Relaxed structures: Cmcm La3TaO7(110) on R-3m Bi2GeTe4(0001)

2 cells of La3TaO7(110) on 6 of Bi2GeTe4(0001), with [001] along [10-10]; the film is strained by −3.2% and −3.5% in the plane and +2.6% along its normal. The learned potential PET-MAD placed the film on the substrate, for up to three pairs of terminations. DFT then relaxed up to 6 Å on each side of the interface, with the rest of the substrate held and the rest of the film rigid, and the same atoms of each slab alone.

The strained slab of Cmcm La3TaO7(110) alone (36 La, 84 O and 12 Ta atoms), relaxed in r2SCAN+rVV10:
132
Lattice="0 7.5043 0 -12.9978 0 0 0 0 34.56" pbc="T T F"
O -8.752 0.895 6.47
O -2.253 0.898 6.47
La -7.077 1.973 7.404
La -0.577 1.973 7.404
La -9.832 7.38 7.998
La -3.334 7.382 7.997
O -11.585 1.218 8.108
O -5.087 1.22 8.108
O -7.831 0.501 9.063
O -1.332 0.501 9.063
O -7.297 3.348 9.203
O -0.798 3.348 9.204
O -10.15 0.222 10.45
O -3.651 0.222 10.449
O -8.623 5.627 10.352
O -2.124 5.627 10.352
O -10.087 3.415 10.509
O -3.588 3.415 10.51
La -11.918 1.887 10.569
La -5.419 1.887 10.569
Ta -8.198 3.787 10.879
Ta -1.699 3.787 10.88
Ta -8.202 7.479 10.952
Ta -1.703 7.479 10.951
La -11.117 5.55 11.136
La -4.618 5.55 11.136
O -12.836 7.185 11.309
O -6.337 7.185 11.309
O -7.997 1.862 11.435
O -1.498 1.862 11.435
O -12.831 4.024 11.552
O -6.332 4.025 11.552
O -8.658 4.099 12.829
O -2.158 4.099 12.829
O -8.633 7.183 12.848
O -2.135 7.183 12.848
O -11.695 1.838 12.974
O -5.196 1.838 12.974
O -11.419 5.663 13.342
O -4.92 5.663 13.342
La -9.479 1.885 13.589
La -2.981 1.885 13.589
La -12.729 0.01 14.076
La -6.23 0.01 14.076
La -12.729 3.764 14.076
La -6.23 3.764 14.076
La -9.479 5.638 14.563
La -2.98 5.638 14.563
O -7.5 1.887 14.762
O -1.001 1.887 14.762
O -7.253 5.64 15.124
O -0.754 5.64 15.124
O -10.32 0.317 15.332
O -3.821 0.317 15.332
O -10.322 3.456 15.334
O -3.823 3.456 15.334
O -10.992 5.639 16.79
O -4.493 5.639 16.79
O -12.584 0.311 16.881
O -6.085 0.311 16.881
O -12.585 3.464 16.881
O -6.086 3.464 16.881
La -7.876 1.888 17.074
La -1.377 1.888 17.074
Ta -10.698 0.01 17.279
Ta -4.199 0.01 17.279
Ta -10.699 3.763 17.279
Ta -4.2 3.763 17.279
La -7.022 5.639 17.483
La -0.523 5.639 17.483
O -8.812 4.063 17.676
O -2.313 4.063 17.676
O -8.812 7.214 17.675
O -2.313 7.214 17.675
O -10.403 1.886 17.767
O -3.904 1.886 17.767
O -11.075 4.067 19.227
O -4.576 4.067 19.227
O -11.071 7.209 19.228
O -4.572 7.209 19.228
O -7.643 1.888 19.434
O -1.145 1.888 19.434
O -7.395 5.641 19.797
O -0.897 5.641 19.797
La -11.918 1.885 19.997
La -5.419 1.885 19.997
La -8.669 0.01 20.483
La -2.17 0.01 20.483
La -8.669 3.764 20.483
La -2.17 3.764 20.483
La -11.917 5.638 20.97
La -5.418 5.638 20.97
O -9.938 1.887 21.169
O -3.44 1.887 21.169
O -9.701 5.597 21.594
O -3.202 5.597 21.594
O -12.721 0.345 21.724
O -6.222 0.345 21.724
O -12.757 3.43 21.684
O -6.258 3.43 21.684
O -8.551 0.28 23.007
O -2.052 0.28 23.007
O -6.887 5.614 23.094
O -0.388 5.614 23.094
O -8.554 3.428 23.195
O -2.055 3.428 23.195
La -10.264 1.798 23.405
La -3.765 1.798 23.405
Ta -6.69 3.725 23.589
Ta -0.191 3.725 23.589
Ta -6.684 0.029 23.676
Ta -0.185 0.029 23.676
La -9.48 5.635 23.98
La -2.981 5.635 23.98
O -11.293 7.168 24.04
O -4.794 7.168 24.04
O -11.237 3.975 24.071
O -4.738 3.975 24.071
O -12.748 1.874 24.176
O -6.249 1.874 24.176
O -7.083 4.237 25.448
O -0.584 4.237 25.448
O -7.567 7.091 25.352
O -1.068 7.091 25.352
La -11.568 3.601 26.541
La -5.069 3.601 26.541
O -9.815 4.947 26.453
O -3.316 4.947 26.453
La -7.816 5.712 27.139
La -1.317 5.712 27.139
O -12.677 4.617 28.033
O -6.178 4.617 28.033
